Relaxed surfaces of Al2GeC (P63/mmc)

Miller indices refer to the conventional cell with roughly a = 3.1 Å, c = 12.3 Å. A slab's termination, or an adsorbate's site, needn't be the most stable one. Unless it was free, the lattice is the bulk crystal's, which may come from another functional.

A (0001) slab (8 Al, 4 C and 4 Ge atoms), relaxed in r2SCAN:
16
Lattice="3.0838 0 0 0 5.3412 0 0 0 26.6474" pbc="T T F"
Ge 1.542 0.639 6.883
Al 0 1.676 9.013
Al 1.542 4.599 9.112
C 1.542 2.714 9.988
C 0 0.027 10.244
Al 0 3.547 11.076
Al 1.542 0.958 11.185
Ge 0 1.859 13.309
Ge 1.542 4.53 13.338
Al 0 3.629 15.462
Al 1.542 0.877 15.572
C 1.542 2.697 16.403
C 0 0.044 16.66
Al 0 1.928 17.536
Al 1.542 4.347 17.634
Ge 0 3.31 19.765

A (0001) slab (16 Al, 8 C and 8 Ge atoms), relaxed in r2SCAN:
32
Lattice="3.0838 0 0 0 10.6825 0 0 0 26.6474" pbc="T T F"
Ge 1.542 0.453 6.85
Ge 0 8.806 6.905
Al 0 1.589 9.029
Al 1.542 4.421 8.952
Al 0 7.41 9.144
Al 1.542 9.831 9.223
C 0 5.427 9.853
C 1.542 2.68 9.994
C 0 0.005 10.326
C 1.542 8.066 10.298
Al 0 3.573 11.015
Al 1.542 6.211 11.02
Al 1.542 0.969 11.224
Al 0 8.938 11.349
Ge 1.542 4.592 13.132
Ge 0 1.802 13.308
Ge 0 7.143 13.34
Ge 1.542 9.933 13.516
Al 0 3.596 15.299
Al 1.542 6.31 15.423
Al 1.542 0.869 15.628
Al 0 8.915 15.632
C 1.542 2.725 16.349
C 0 5.346 16.321
C 1.542 8.021 16.653
C 0 0.086 16.794
Al 1.542 4.49 17.424
Al 0 2.069 17.503
Al 0 6.93 17.618
Al 1.542 9.762 17.695
Ge 0 3.465 19.743
Ge 1.542 5.794 19.797
